Relaxed point defects in TlYSeTe (R-3m)

Each is one defect in a periodic cell, named by the atoms that it adds and removes. Nearby atoms may have rearranged, and its site needn't be the most stable one. Unless it was free, the lattice is the bulk crystal's, which may come from another functional.

One interstitial H atom (HSe14Te14Tl14Y14, charge +1), loosely relaxed in r2SCAN+rVV10:
57
Lattice="-10.6813 3.7001 0 -2.1363 11.1003 0 -2.1363 -1.2334 -15.8012" pbc="T T T"
Se -6.438 1.263 -13.591
Se -12.813 4.915 -13.572
Se -4.259 4.896 -13.599
Se -8.502 4.961 -13.619
Se -10.675 8.64 -13.57
Se -6.381 8.649 -13.563
Se -12.821 12.342 -13.562
Y -10.584 3.753 -12.203
Y -4.326 0.064 -12.144
Y -6.39 3.716 -12.054
Y -4.236 7.317 -12.144
Y -12.792 7.391 -12.064
Y -8.523 7.423 -12.075
Y -10.671 11.098 -12.058
Te -8.574 2.495 -10.258
Te -10.666 6.126 -10.264
Te -6.366 6.215 -10.252
Te -4.261 2.46 -10.247
Te -4.439 9.761 -10.155
Te -12.8 9.87 -10.247
Te -8.495 9.876 -10.244
H -11.492 3.212 -10.064
Tl -6.416 1.249 -7.9
Tl -8.528 4.935 -7.892
Tl -4.278 4.936 -7.905
Tl -10.674 8.618 -7.911
Tl -2.159 1.303 -7.77
Tl -12.77 12.273 -7.765
Tl -6.523 8.571 -7.688
Te -10.685 3.703 -5.551
Te -6.412 3.702 -5.546
Te -2.14 3.711 -5.538
Te -8.581 7.383 -5.506
Te -4.279 7.393 -5.542
Te -10.677 11.088 -5.545
Te -6.422 11.101 -5.545
Y -4.281 2.473 -3.715
Y -10.704 6.157 -3.696
Y -6.416 6.159 -3.708
Y -2.138 6.172 -3.709
Y -8.549 9.864 -3.703
Y -4.275 9.865 -3.721
Y -10.678 13.569 -3.725
Se -2.144 1.224 -2.208
Se -8.546 4.93 -2.207
Se -4.266 4.935 -2.2
Se -10.684 8.635 -2.201
Se -6.404 8.633 -2.209
Se -2.127 8.638 -2.221
Se -8.543 12.334 -2.211
Tl -6.413 3.698 -0.035
Tl -2.139 3.69 -0.021
Tl -8.55 7.418 -0.015
Tl -4.245 7.425 -0.031
Tl -10.665 11.103 -0.011
Tl -6.407 11.094 0
Tl -2.138 11.09 -0.013

One interstitial H atom (HSe14Te14Tl14Y14, atomic moments summing to 0.6 μB), loosely relaxed in r2SCAN+rVV10:
57
Lattice="-10.6813 3.7001 0 -2.1363 11.1003 0 -2.1363 -1.2334 -15.8012" pbc="T T T"
Tl -8.538 2.441 -15.787
Tl -4.276 2.45 -15.774
Tl -10.682 6.144 -15.781
Tl -6.39 6.156 -15.786
Tl -12.811 9.838 -15.786
Tl -8.542 9.842 -15.782
Tl -4.273 9.849 -15.775
Se -6.415 1.214 -13.576
Se -12.824 4.918 -13.562
Se -8.503 4.912 -13.614
Se -4.272 4.919 -13.575
Se -10.681 8.601 -13.58
Se -6.405 8.619 -13.576
Se -12.806 12.279 -13.611
Y -10.653 3.669 -12.124
Y -6.392 3.687 -12.057
Y -8.544 7.349 -12.08
Y -12.827 7.398 -12.075
Y -4.256 7.407 -12.068
Y -10.675 11.073 -12.064
Y -6.431 11.078 -12.073
H -11.542 4.22 -10.3
Te -8.546 2.448 -10.25
Te -4.249 2.444 -10.236
Te -6.406 6.147 -10.239
Te -10.662 6.206 -10.217
Te -8.544 9.837 -10.244
Te -4.314 9.823 -10.216
Te -12.813 9.857 -10.24
Tl -8.527 4.905 -7.889
Tl -4.272 4.92 -7.909
Tl -6.445 8.581 -7.872
Tl -10.678 8.665 -7.853
Tl -12.812 12.315 -7.888
Tl -8.546 12.314 -7.921
Tl -2.174 1.233 -7.773
Te -10.682 3.679 -5.539
Te -6.405 3.679 -5.541
Te -2.141 3.69 -5.534
Te -8.556 7.375 -5.535
Te -4.275 7.383 -5.54
Te -10.684 11.089 -5.534
Te -6.42 11.077 -5.537
Y -4.275 2.449 -3.708
Y -10.686 6.144 -3.707
Y -6.407 6.148 -3.713
Y -2.139 6.159 -3.707
Y -8.553 9.842 -3.707
Y -4.274 9.848 -3.712
Y -10.676 13.555 -3.71
Se -2.134 1.215 -2.205
Se -8.538 4.917 -2.206
Se -4.264 4.918 -2.206
Se -10.68 8.611 -2.207
Se -6.404 8.615 -2.206
Se -2.126 8.624 -2.209
Se -8.539 12.312 -2.208

One interstitial H atom (HSe32Te32Tl32Y32, charge -1), relaxed in r2SCAN+rVV10:
129
Lattice="-17.09 0 0 -8.545 -14.8004 0 -8.545 4.9335 15.8012" pbc="T T T"
Tl -19.22 -11.098 0.023
Tl -12.845 -7.414 0.017
Tl -8.511 -7.409 0.017
Tl -10.681 -3.661 0.016
Se -21.504 -12.414 2.099
Se -16.942 -12.41 2.098
Se -19.22 -8.464 2.099
Se -25.655 -12.33 2.197
Se -12.792 -12.331 2.201
Se -23.434 -8.665 2.215
Se -15.015 -8.666 2.221
Se -10.677 -8.631 2.206
Se -21.372 -4.904 2.199
Se -17.078 -4.907 2.199
Se -12.817 -4.927 2.207
Se -8.541 -4.924 2.208
Se -19.224 -1.228 2.212
Se -14.964 -1.248 2.198
Se -10.681 -1.154 2.217
Se -6.393 -1.246 2.202
H -19.224 -11.09 3.109
Y -21.134 -9.994 3.648
Y -23.521 -13.577 3.717
Y -14.929 -13.577 3.721
Y -10.677 -13.558 3.719
Y -19.221 -13.298 3.65
Y -17.317 -9.998 3.65
Y -12.849 -9.865 3.701
Y -8.506 -9.866 3.699
Y -14.973 -6.192 3.7
Y -10.68 -6.163 3.7
Y -6.386 -6.192 3.699
Y -19.226 -6.132 3.716
Y -17.084 -2.465 3.719
Y -4.274 -2.463 3.72
Y -12.8 -2.43 3.7
Y -8.561 -2.426 3.702
Te -23.441 -11.09 5.482
Te -15.007 -11.083 5.488
Te -10.675 -11.081 5.527
Te -17.111 -7.454 5.483
Te -21.336 -7.447 5.482
Te -12.818 -7.398 5.524
Te -8.541 -7.396 5.522
Te -14.935 -3.705 5.526
Te -10.679 -3.696 5.523
Te -6.422 -3.703 5.526
Te -8.58 0.049 5.49
Te -12.778 0.051 5.483
Te -19.224 -3.679 5.55
Te -17.101 -0.004 5.55
Te -4.255 -0.001 5.553
Te -19.228 -11.096 5.856
Tl -25.598 -12.311 7.849
Tl -23.472 -8.644 7.839
Tl -14.976 -8.639 7.846
Tl -21.363 -4.967 7.848
Tl -17.087 -4.967 7.849
Tl -14.918 -1.212 7.848
Tl -10.68 -1.202 7.844
Tl -12.845 -12.308 7.851
Tl -19.23 -8.55 7.914
Tl -10.68 -8.626 7.88
Tl -12.815 -4.929 7.881
Tl -8.546 -4.93 7.88
Tl -19.222 -1.23 7.906
Tl -6.441 -1.208 7.851
Tl -12.884 2.429 7.913
Tl -8.475 2.436 7.917
Te -29.909 -9.856 10.231
Te -25.627 -9.858 10.23
Te -21.361 -9.866 10.234
Te -17.088 -9.862 10.234
Te -27.77 -6.164 10.241
Te -23.499 -6.172 10.229
Te -14.947 -6.169 10.232
Te -25.639 -2.462 10.231
Te -21.365 -2.465 10.217
Te -17.08 -2.466 10.222
Te -12.806 -2.461 10.231
Te -19.222 1.243 10.218
Te -10.679 1.237 10.235
Te -19.222 -6.135 10.257
Te -23.47 1.225 10.256
Te -14.975 1.223 10.257
Y -23.497 -3.7 12.047
Y -14.944 -3.698 12.05
Y -19.223 3.708 12.048
Y -29.903 -7.395 12.066
Y -25.632 -7.396 12.064
Y -21.356 -7.393 12.054
Y -17.089 -7.391 12.056
Y -27.767 -3.698 12.064
Y -19.224 -3.68 12.057
Y -25.625 0.004 12.055
Y -21.343 -0.005 12.056
Y -17.099 -0.003 12.06
Y -12.819 0.004 12.056
Y -23.493 3.701 12.055
Y -14.953 3.698 12.057
Y -10.677 3.704 12.056
Se -27.767 -8.631 13.573
Se -23.493 -8.633 13.563
Se -19.224 -8.629 13.568
Se -14.954 -8.632 13.564
Se -25.63 -4.93 13.572
Se -21.354 -4.919 13.554
Se -17.092 -4.916 13.554
Se -12.812 -4.93 13.574
Se -23.481 -1.234 13.552
Se -19.223 -1.23 13.59
Se -14.963 -1.233 13.556
Se -10.676 -1.226 13.562
Se -21.352 2.46 13.553
Se -17.097 2.461 13.555
Se -12.814 2.47 13.568
Se -8.541 2.47 13.568
Tl -21.364 -9.86 15.79
Tl -17.086 -9.862 15.79
Tl -19.224 -6.151 15.784
Tl -23.454 -6.139 15.784
Tl -14.989 -6.139 15.782
Tl -25.59 -2.438 15.783
Tl -12.85 -2.437 15.783
Tl -23.488 1.231 15.786
Tl -14.963 1.236 15.784
Tl -10.679 1.235 15.79
Tl -21.361 4.891 15.781
Tl -17.087 4.892 15.785
